Relaxed structures from a DFT study of interstitial Na at the antiphase boundary on (110) in SiC (F-43m)

They can include metastable forms and reference structures, such as a clean host or a free molecule. Learned potentials proposed many of the starting structures, and made any amorphous part.

A guest at one site (C176NaSi176, charge +1), relaxed in r2SCAN:
353
Lattice="6.1609 -8.7129 0 6.1609 8.7129 0 0 0 34.0665" pbc="T T T"
Na 6.16 -7.43 0.676
Si 4.444 -6.199 0.672
Si 7.876 -6.199 0.672
C 6.16 -5.202 0.679
Si 1.546 -1.977 0.672
Si 4.619 -1.969 0.672
Si 7.701 -1.969 0.672
Si 10.775 -1.977 0.672
C 3.08 -0.878 0.679
C 6.16 -0.881 0.679
C 9.241 -0.878 0.679
Si 4.655 2.385 0.672
Si 7.665 2.385 0.672
C 3.171 3.549 0.679
C 6.16 3.492 0.679
C 9.149 3.549 0.679
C 6.16 7.797 0.679
Si 6.16 -4.133 2.238
C 4.615 -3.052 2.213
C 7.705 -3.052 2.213
Si 3.094 0.204 2.236
Si 6.16 0.207 2.228
Si 9.227 0.204 2.236
C 1.567 1.302 2.238
C 4.626 1.303 2.208
C 7.695 1.303 2.208
C 10.754 1.302 2.238
Si 6.16 4.571 2.238
C 4.628 5.67 2.225
C 7.693 5.67 2.225
Si 3.064 -4.116 2.257
Si 9.257 -4.116 2.258
Si 6.16 -8.624 2.422
Si 4.615 -6.32 3.769
Si 7.706 -6.32 3.769
C 6.16 -5.238 3.784
Si 1.561 -1.993 3.783
Si 4.623 -1.97 3.757
Si 7.698 -1.97 3.757
Si 10.76 -1.993 3.783
C 3.081 -0.885 3.79
C 6.16 -0.881 3.782
C 9.24 -0.885 3.79
Si 4.623 2.387 3.752
Si 7.698 2.387 3.752
C 3.084 3.479 3.787
C 6.16 3.476 3.784
C 9.237 3.48 3.787
C 6.16 7.772 3.893
Si 6.16 -4.144 5.345
C 4.621 -3.063 5.264
C 7.7 -3.063 5.265
Si 3.082 0.213 5.348
Si 6.161 0.214 5.342
Si 9.239 0.213 5.348
C 1.539 1.294 5.273
C 4.62 1.295 5.26
C 7.701 1.296 5.26
C 10.782 1.294 5.274
C 4.615 5.637 5.282
C 7.706 5.637 5.282
Si 6.16 -8.493 5.4
Si 3.085 -4.15 5.355
Si 9.236 -4.15 5.355
Si 6.161 4.561 5.351
Si 4.622 -6.339 6.805
Si 7.699 -6.339 6.805
Si 1.543 -1.984 6.806
Si 4.622 -1.982 6.795
Si 7.699 -1.982 6.795
Si 10.778 -1.984 6.806
Si 4.62 2.371 6.795
Si 7.701 2.371 6.795
C 6.161 -5.244 6.921
C 3.081 -0.887 6.921
C 6.161 -0.886 6.917
C 9.24 -0.887 6.921
C 3.078 3.464 6.924
C 6.161 3.464 6.922
C 9.243 3.464 6.924
C 6.161 7.824 6.945
C 6.161 -4.557 8.406
C 3.08 -0.201 8.407
C 6.161 -0.201 8.404
C 9.242 -0.201 8.407
C 3.079 4.155 8.407
C 6.161 4.154 8.405
C 9.242 4.155 8.407
C 6.161 8.509 8.422
Si 4.621 -3.465 8.541
Si 7.701 -3.465 8.541
Si 1.539 0.89 8.548
Si 4.62 0.89 8.54
Si 7.701 0.89 8.54
Si 10.782 0.89 8.548
Si 4.62 5.245 8.546
Si 7.701 5.245 8.546
Si 6.161 -5.658 9.991
Si 3.08 -1.303 9.99
Si 6.161 -1.302 9.988
Si 9.241 -1.303 9.99
Si 3.08 3.054 9.991
Si 6.161 3.054 9.99
Si 9.241 3.054 9.991
Si 6.161 7.409 9.998
C 4.62 -2.383 10.059
C 7.701 -2.383 10.059
C 1.54 1.974 10.062
C 4.62 1.973 10.058
C 7.701 1.973 10.058
C 10.781 1.974 10.062
C 4.62 6.328 10.062
C 7.701 6.328 10.062
C 6.161 -4.561 11.535
C 3.08 -0.205 11.535
C 6.161 -0.205 11.534
C 9.241 -0.205 11.535
C 3.08 4.151 11.536
C 6.161 4.151 11.535
C 9.241 4.151 11.536
C 6.161 8.508 11.539
Si 4.62 -3.475 11.575
Si 7.701 -3.475 11.575
Si 1.54 0.881 11.577
Si 4.62 0.881 11.574
Si 7.701 0.881 11.574
Si 10.781 0.881 11.577
Si 4.62 5.237 11.577
Si 7.701 5.237 11.577
Si 6.161 -5.655 13.089
C 4.62 -2.386 13.102
C 7.701 -2.386 13.102
Si 3.08 -1.299 13.089
Si 6.161 -1.299 13.088
Si 9.241 -1.299 13.089
C 1.54 1.971 13.104
C 4.62 1.97 13.102
C 7.701 1.97 13.102
C 10.782 1.971 13.104
Si 3.08 3.057 13.09
Si 6.161 3.057 13.089
Si 9.241 3.057 13.09
C 4.621 6.327 13.103
C 7.701 6.327 13.103
Si 6.161 7.414 13.092
C 6.161 -4.563 14.628
Si 4.621 -3.475 14.637
Si 7.701 -3.475 14.637
C 3.08 -0.207 14.628
C 6.161 -0.207 14.627
C 9.241 -0.207 14.628
Si 1.54 0.882 14.638
Si 4.621 0.881 14.636
Si 7.701 0.881 14.637
Si 10.782 0.882 14.638
C 3.08 4.149 14.628
C 6.161 4.149 14.628
C 9.241 4.149 14.628
Si 4.621 5.238 14.637
Si 7.701 5.238 14.637
C 6.161 8.506 14.629
Si 6.161 -5.654 16.171
C 4.621 -2.386 16.17
C 7.701 -2.386 16.17
Si 3.08 -1.298 16.171
Si 6.161 -1.298 16.171
Si 9.241 -1.298 16.171
C 1.54 1.971 16.17
C 4.621 1.97 16.17
C 7.701 1.97 16.17
C 10.782 1.971 16.17
Si 3.08 3.058 16.171
Si 6.161 3.058 16.171
Si 9.241 3.058 16.171
C 4.621 6.327 16.17
C 7.701 6.327 16.17
Si 6.161 7.415 16.172
C 6.161 -4.563 17.712
Si 4.621 -3.475 17.705
Si 7.701 -3.475 17.705
C 3.08 -0.207 17.712
C 6.161 -0.207 17.712
C 9.241 -0.207 17.712
Si 1.54 0.882 17.705
Si 4.621 0.881 17.705
Si 7.701 0.882 17.705
Si 10.782 0.882 17.705
C 3.08 4.149 17.712
C 6.161 4.149 17.712
C 9.241 4.149 17.712
Si 4.621 5.238 17.705
Si 7.701 5.238 17.705
C 6.161 8.506 17.712
C 4.621 -2.386 19.238
C 7.701 -2.386 19.238
C 1.54 1.971 19.237
C 4.621 1.97 19.238
C 7.701 1.97 19.238
C 10.782 1.971 19.237
C 4.621 6.327 19.237
C 7.701 6.327 19.237
Si 6.161 -5.655 19.253
Si 3.08 -1.299 19.253
Si 6.161 -1.299 19.253
Si 9.241 -1.299 19.253
Si 3.08 3.057 19.253
Si 6.161 3.057 19.253
Si 9.241 3.057 19.253
Si 6.161 7.414 19.252
C 6.161 -4.561 20.804
Si 4.621 -3.475 20.767
Si 7.701 -3.475 20.767
C 3.08 -0.205 20.805
C 6.161 -0.205 20.805
C 9.241 -0.205 20.805
Si 1.54 0.881 20.766
Si 4.621 0.881 20.767
Si 7.701 0.881 20.767
Si 10.782 0.881 20.766
C 3.08 4.151 20.804
C 6.161 4.151 20.805
C 9.241 4.151 20.804
Si 4.621 5.237 20.766
Si 7.701 5.237 20.766
C 6.161 8.508 20.803
C 4.621 -2.383 22.281
C 7.701 -2.383 22.28
C 1.54 1.974 22.279
C 4.621 1.973 22.281
C 7.701 1.973 22.281
C 10.782 1.974 22.279
C 4.621 6.329 22.279
C 7.701 6.329 22.279
Si 6.161 7.41 22.349
Si 6.161 -5.658 22.351
Si 3.08 -1.302 22.351
Si 6.161 -1.302 22.352
Si 9.241 -1.302 22.351
Si 3.08 3.054 22.351
Si 6.161 3.054 22.352
Si 9.241 3.054 22.351
Si 4.62 -3.466 23.799
Si 7.701 -3.466 23.799
Si 1.54 0.891 23.797
Si 4.62 0.89 23.8
Si 7.701 0.89 23.8
Si 10.782 0.891 23.797
Si 4.62 5.246 23.797
Si 7.701 5.246 23.797
C 6.161 -4.557 23.933
C 3.08 -0.202 23.933
C 6.161 -0.202 23.934
C 9.241 -0.202 23.933
C 3.08 4.155 23.932
C 6.161 4.154 23.933
C 9.241 4.155 23.932
C 6.161 8.511 23.927
C 6.161 -5.244 25.417
C 3.08 -0.889 25.417
C 6.161 -0.889 25.419
C 9.241 -0.889 25.417
C 3.08 3.467 25.416
C 6.161 3.466 25.417
C 9.242 3.467 25.416
C 6.161 7.823 25.409
Si 4.621 -6.339 25.54
Si 7.7 -6.339 25.54
Si 1.541 -1.984 25.539
Si 4.621 -1.983 25.544
Si 7.701 -1.983 25.544
Si 10.781 -1.984 25.539
Si 4.62 2.373 25.544
Si 7.701 2.373 25.544
Si 6.161 -8.502 26.974
Si 3.081 -4.146 26.988
Si 6.161 -4.144 26.991
Si 9.24 -4.146 26.988
Si 3.08 0.211 26.99
Si 6.161 0.211 26.993
Si 9.241 0.211 26.99
Si 6.161 4.565 26.989
C 4.62 -3.064 27.072
C 7.701 -3.064 27.072
C 1.539 1.291 27.066
C 4.62 1.291 27.073
C 7.701 1.291 27.073
C 10.782 1.291 27.066
C 4.62 5.646 27.066
C 7.701 5.646 27.066
C 6.16 -5.241 28.547
C 3.08 -0.885 28.548
C 9.241 -0.885 28.548
C 3.078 3.468 28.545
C 6.16 3.468 28.547
C 9.243 3.468 28.545
C 6.16 7.823 28.523
Si 4.621 -6.327 28.57
Si 7.7 -6.328 28.57
Si 1.543 -1.974 28.568
Si 4.621 -1.971 28.579
Si 7.7 -1.971 28.579
Si 10.778 -1.974 28.568
C 6.16 -0.884 28.552
Si 4.62 2.383 28.579
Si 7.701 2.383 28.579
Si 6.16 -8.498 30.041
Si 3.085 -4.153 30.086
Si 9.236 -4.153 30.086
Si 6.16 -4.148 30.094
C 4.621 -3.061 30.118
C 7.7 -3.061 30.118
Si 3.082 0.209 30.092
Si 6.16 0.21 30.098
Si 9.239 0.209 30.092
C 1.539 1.296 30.109
C 4.62 1.298 30.121
C 7.701 1.298 30.121
C 10.782 1.296 30.109
Si 6.16 4.558 30.09
C 4.615 5.64 30.101
C 7.706 5.64 30.101
C 6.16 7.772 31.541
Si 4.615 -6.322 31.635
Si 7.706 -6.322 31.635
C 6.16 -5.237 31.649
Si 1.561 -1.995 31.62
Si 4.623 -1.971 31.646
Si 7.698 -1.971 31.646
Si 10.76 -1.995 31.62
C 3.081 -0.884 31.642
C 9.24 -0.884 31.642
C 3.084 3.48 31.646
C 6.16 3.477 31.648
C 9.237 3.481 31.646
C 6.16 -0.88 31.65
Si 4.622 2.386 31.651
Si 7.698 2.386 31.651
Si 6.16 -8.626 33.004
Si 3.064 -4.118 33.166
Si 6.16 -4.134 33.186
Si 9.257 -4.118 33.166
C 4.616 -3.053 33.194
C 7.705 -3.053 33.194
Si 3.094 0.203 33.188
Si 6.16 0.205 33.195
Si 9.227 0.203 33.188
C 1.565 1.3 33.17
C 4.626 1.302 33.199
C 7.695 1.302 33.199
C 10.756 1.3 33.17
Si 6.16 4.57 33.185
C 4.628 5.669 33.182
C 7.693 5.669 33.182

A guest at one site (C176NaSi176, charge +1), relaxed in r2SCAN:
353
Lattice="6.1609 -8.7129 0 6.1609 8.7129 0 0 0 34.0665" pbc="T T T"
Si 4.621 -6.332 0.69
Si 7.702 -6.329 0.699
C 6.163 -5.244 0.695
Si 1.537 -1.976 0.701
Si 4.624 -1.976 0.701
Si 7.702 -1.973 0.689
Si 10.78 -1.973 0.689
C 3.081 -0.889 0.718
C 6.161 -0.884 0.692
C 9.241 -0.883 0.688
Si 4.62 2.384 0.699
Si 7.701 2.381 0.69
C 3.081 3.473 0.692
C 6.159 3.469 0.695
C 9.241 3.469 0.693
C 6.161 7.829 0.692
Si 6.161 -8.506 2.242
Si 3.081 -4.151 2.242
Si 6.162 -4.15 2.243
Si 9.241 -4.148 2.24
C 4.621 -3.065 2.223
C 7.701 -3.061 2.217
Si 6.161 0.207 2.242
Si 9.241 0.207 2.238
C 1.541 1.293 2.223
C 4.62 1.293 2.223
C 7.701 1.294 2.217
C 10.782 1.294 2.217
Si 6.16 4.563 2.243
C 7.701 5.648 2.223
C 4.621 5.651 2.217
Si 3.081 0.207 2.258
Si 4.621 -6.329 3.754
Si 7.701 -6.328 3.758
C 6.161 -5.243 3.787
Si 1.54 -1.973 3.759
Si 4.621 -1.973 3.759
Si 7.701 -1.972 3.754
Si 10.782 -1.972 3.754
C 3.081 -0.888 3.796
C 6.161 -0.887 3.786
C 9.241 -0.886 3.784
Si 4.621 2.385 3.758
Si 7.701 2.384 3.754
C 3.081 3.471 3.786
C 6.161 3.47 3.787
C 9.241 3.469 3.786
C 6.161 7.826 3.786
Si 6.161 -8.502 5.341
Si 3.081 -4.146 5.341
Si 6.161 -4.146 5.341
Si 9.241 -4.145 5.34
C 4.621 -3.066 5.264
C 7.701 -3.065 5.261
Si 3.081 0.211 5.346
Si 6.161 0.211 5.341
Si 9.241 0.211 5.339
C 1.541 1.291 5.264
C 4.621 1.291 5.264
C 7.701 1.291 5.261
C 10.782 1.291 5.261
Si 6.161 4.567 5.341
C 4.621 5.648 5.261
C 7.701 5.647 5.264
Si 4.621 -6.339 6.787
Si 7.701 -6.339 6.789
Si 1.54 -1.983 6.789
Si 4.621 -1.983 6.789
Si 7.701 -1.982 6.787
Si 10.782 -1.982 6.787
Si 4.621 2.374 6.789
Si 7.701 2.374 6.787
C 6.161 -5.246 6.915
C 3.081 -0.889 6.918
C 6.161 -0.889 6.915
C 9.241 -0.889 6.914
C 3.081 3.468 6.915
C 6.161 3.467 6.915
C 9.242 3.467 6.915
C 6.161 7.824 6.915
C 6.161 -4.558 8.399
C 3.081 -0.202 8.401
C 6.161 -0.201 8.399
C 9.242 -0.201 8.398
C 3.081 4.155 8.399
C 6.161 4.155 8.399
C 9.242 4.155 8.399
C 6.161 8.511 8.399
Si 4.621 -3.466 8.531
Si 7.701 -3.465 8.531
Si 1.541 0.891 8.531
Si 4.621 0.891 8.531
Si 7.701 0.891 8.53
Si 10.782 0.891 8.53
Si 4.621 5.248 8.53
Si 7.701 5.247 8.531
Si 6.161 -5.658 9.978
Si 3.081 -1.302 9.978
Si 6.161 -1.302 9.978
Si 9.242 -1.302 9.977
Si 3.081 3.055 9.978
Si 6.161 3.055 9.978
Si 9.242 3.054 9.978
Si 6.161 7.411 9.978
C 4.621 -2.383 10.051
C 7.701 -2.382 10.051
C 1.54 1.974 10.051
C 4.621 1.974 10.051
C 7.701 1.974 10.051
C 10.782 1.974 10.051
C 4.621 6.331 10.051
C 7.701 6.33 10.051
C 6.161 -4.561 11.526
C 3.081 -0.204 11.526
C 6.161 -0.204 11.526
C 9.242 -0.204 11.526
C 3.081 4.152 11.526
C 6.161 4.152 11.526
C 9.242 4.152 11.527
C 6.161 8.508 11.526
Si 4.621 -3.475 11.562
Si 7.701 -3.475 11.562
Si 1.541 0.882 11.562
Si 4.621 0.882 11.562
Si 7.701 0.881 11.562
Si 10.782 0.881 11.562
Si 4.621 5.238 11.562
Si 7.701 5.238 11.562
Si 6.161 -5.655 13.076
C 4.621 -2.385 13.093
C 7.701 -2.385 13.094
Si 3.081 -1.298 13.075
Si 6.161 -1.298 13.076
Si 9.242 -1.298 13.076
C 1.541 1.972 13.093
C 4.621 1.972 13.093
C 7.701 1.971 13.094
C 10.782 1.971 13.094
Si 3.081 3.058 13.076
Si 6.161 3.058 13.076
Si 9.242 3.058 13.076
C 4.621 6.328 13.094
C 7.701 6.328 13.093
Si 6.161 7.415 13.076
C 6.161 -4.562 14.618
Si 4.621 -3.474 14.623
Si 7.701 -3.474 14.624
C 3.081 -0.206 14.617
C 6.161 -0.206 14.619
C 9.242 -0.206 14.619
Si 1.541 0.883 14.623
Si 4.621 0.883 14.623
Si 7.701 0.882 14.624
Si 10.782 0.882 14.624
C 3.081 4.151 14.619
C 6.161 4.15 14.618
C 9.242 4.15 14.619
Si 4.621 5.239 14.624
Si 7.701 5.239 14.623
C 6.161 8.507 14.619
Si 6.161 -5.653 16.157
C 4.621 -2.385 16.16
C 7.702 -2.385 16.161
Si 3.081 -1.297 16.155
Si 6.161 -1.297 16.157
Si 9.242 -1.297 16.158
C 1.541 1.972 16.16
C 4.621 1.972 16.16
C 7.701 1.972 16.161
C 10.782 1.972 16.161
Si 3.081 3.06 16.157
Si 6.161 3.059 16.157
Si 9.242 3.059 16.158
C 4.621 6.328 16.161
C 7.702 6.328 16.16
Si 6.161 7.416 16.157
C 6.162 -4.562 17.702
Si 4.621 -3.474 17.69
Si 7.702 -3.473 17.692
C 3.081 -0.206 17.698
C 6.161 -0.206 17.703
C 9.242 -0.206 17.704
Si 1.541 0.883 17.69
Si 4.621 0.883 17.69
Si 7.701 0.883 17.693
Si 10.782 0.883 17.693
C 3.081 4.151 17.703
C 6.161 4.151 17.702
C 9.242 4.15 17.703
Si 4.621 5.24 17.692
Si 7.701 5.239 17.69
C 6.162 8.507 17.703
Si 6.162 -5.654 19.239
C 4.621 -2.385 19.226
C 7.702 -2.384 19.229
Si 3.081 -1.299 19.231
Si 6.162 -1.298 19.239
Si 9.242 -1.297 19.242
C 1.541 1.972 19.225
C 4.621 1.972 19.225
C 7.701 1.972 19.23
C 10.782 1.972 19.23
Si 3.081 3.06 19.239
Si 6.161 3.059 19.239
Si 9.242 3.058 19.24
C 4.621 6.329 19.229
C 7.701 6.328 19.226
Si 6.161 7.415 19.239
Si 1.541 0.882 20.748
Si 4.621 0.882 20.748
C 6.162 -4.56 20.795
Si 4.622 -3.476 20.75
Si 7.702 -3.473 20.756
C 3.081 -0.204 20.781
C 6.161 -0.203 20.796
C 9.242 -0.203 20.799
Si 7.702 0.883 20.756
Si 10.782 0.883 20.756
C 3.081 4.154 20.796
C 6.161 4.152 20.795
C 9.242 4.152 20.797
Si 4.621 5.24 20.756
Si 7.701 5.237 20.75
C 6.161 8.509 20.796
Si 6.163 -5.659 22.337
C 4.622 -2.383 22.267
C 7.702 -2.38 22.274
Si 3.081 -1.305 22.311
Si 6.162 -1.3 22.34
Si 9.242 -1.299 22.344
C 1.542 1.975 22.264
C 4.62 1.975 22.264
C 7.701 1.974 22.275
C 10.782 1.974 22.275
Si 3.081 3.057 22.339
Si 6.16 3.054 22.337
Si 9.242 3.055 22.341
C 4.621 6.332 22.274
C 7.701 6.33 22.267
Si 6.16 7.413 22.34
Si 4.627 -3.475 23.776
Si 7.703 -3.463 23.791
Si 1.54 0.894 23.776
Si 4.622 0.894 23.776
Si 7.702 0.895 23.795
Si 10.781 0.895 23.795
Si 7.696 5.238 23.776
Si 4.619 5.25 23.791
C 6.165 -4.559 23.919
C 3.081 -0.205 23.877
C 6.161 -0.198 23.928
C 9.242 -0.198 23.932
C 3.081 4.157 23.927
C 6.158 4.154 23.92
C 9.242 4.158 23.93
C 6.161 8.515 23.928
C 3.081 -0.947 25.304
C 6.157 -5.237 25.41
C 6.165 -0.885 25.413
C 9.242 -0.883 25.421
C 3.081 3.475 25.419
C 6.165 3.476 25.41
C 9.242 3.473 25.418
C 6.158 7.828 25.413
Si 4.618 -6.337 25.544
Si 7.697 -6.328 25.524
Si 1.514 -2.004 25.517
Si 4.648 -2.004 25.517
Si 7.706 -1.98 25.541
Si 10.778 -1.98 25.541
Si 4.626 2.384 25.524
Si 7.704 2.376 25.544
Si 3.081 0.098 26.802
Si 6.145 -8.503 26.996
Si 3.081 -4.139 26.993
Si 6.146 -4.114 26.973
Si 9.242 -4.128 26.994
Si 6.178 0.21 26.996
Si 9.242 0.212 27.003
C 1.509 1.305 27.048
C 4.653 1.305 27.048
Si 6.176 4.599 26.973
C 7.696 -3.054 27.076
C 4.613 -3.046 27.065
C 7.708 1.302 27.081
C 10.776 1.303 27.081
C 4.626 5.659 27.076
C 7.71 5.667 27.065
Si 4.586 -6.327 28.597
Si 7.529 -6.203 28.594
C 6.072 -5.168 28.56
Si 1.534 -1.976 28.597
Si 4.627 -1.976 28.597
Si 7.7 -1.967 28.596
Si 10.783 -1.967 28.596
C 3.081 -0.922 28.564
C 6.161 -0.879 28.561
C 9.242 -0.883 28.56
Na 3.081 1.268 28.576
Si 7.736 2.386 28.597
Si 4.794 2.51 28.594
C 3.081 3.505 28.559
C 6.251 3.545 28.56
C 9.242 3.491 28.562
C 6.161 7.834 28.561
Si 6.148 -8.509 30.127
Si 3.081 -4.142 30.13
Si 6.146 -4.117 30.147
Si 9.242 -4.135 30.127
C 7.697 -3.053 30.136
C 4.613 -3.044 30.149
Si 6.174 0.204 30.127
Si 9.242 0.206 30.119
C 7.706 1.302 30.132
C 10.777 1.302 30.132
Si 6.176 4.595 30.147
C 4.625 5.66 30.136
C 7.709 5.669 30.149
C 1.518 1.298 30.16
C 4.643 1.298 30.16
Si 3.081 0.087 30.319
Si 4.619 -6.327 31.677
Si 7.696 -6.323 31.692
C 6.158 -5.233 31.668
Si 1.518 -1.996 31.709
Si 4.643 -1.996 31.709
Si 7.704 -1.972 31.681
Si 10.779 -1.972 31.681
C 6.162 -0.885 31.673
C 9.242 -0.88 31.664
Si 4.626 2.39 31.692
Si 7.703 2.385 31.677
C 3.081 3.475 31.665
C 6.164 3.48 31.668
C 9.242 3.477 31.667
C 6.16 7.828 31.673
C 3.081 -0.944 31.778
Si 6.159 -8.506 33.223
Si 3.081 -4.157 33.225
Si 6.166 -4.155 33.228
Si 9.242 -4.15 33.22
C 4.627 -3.074 33.23
C 7.702 -3.062 33.213
Si 6.163 0.207 33.223
Si 9.241 0.208 33.216
C 1.541 1.295 33.222
C 4.62 1.295 33.222
C 7.701 1.297 33.21
C 10.782 1.297 33.21
Si 6.156 4.558 33.228
C 7.695 5.639 33.23
C 4.62 5.651 33.213
Si 3.081 0.213 33.275
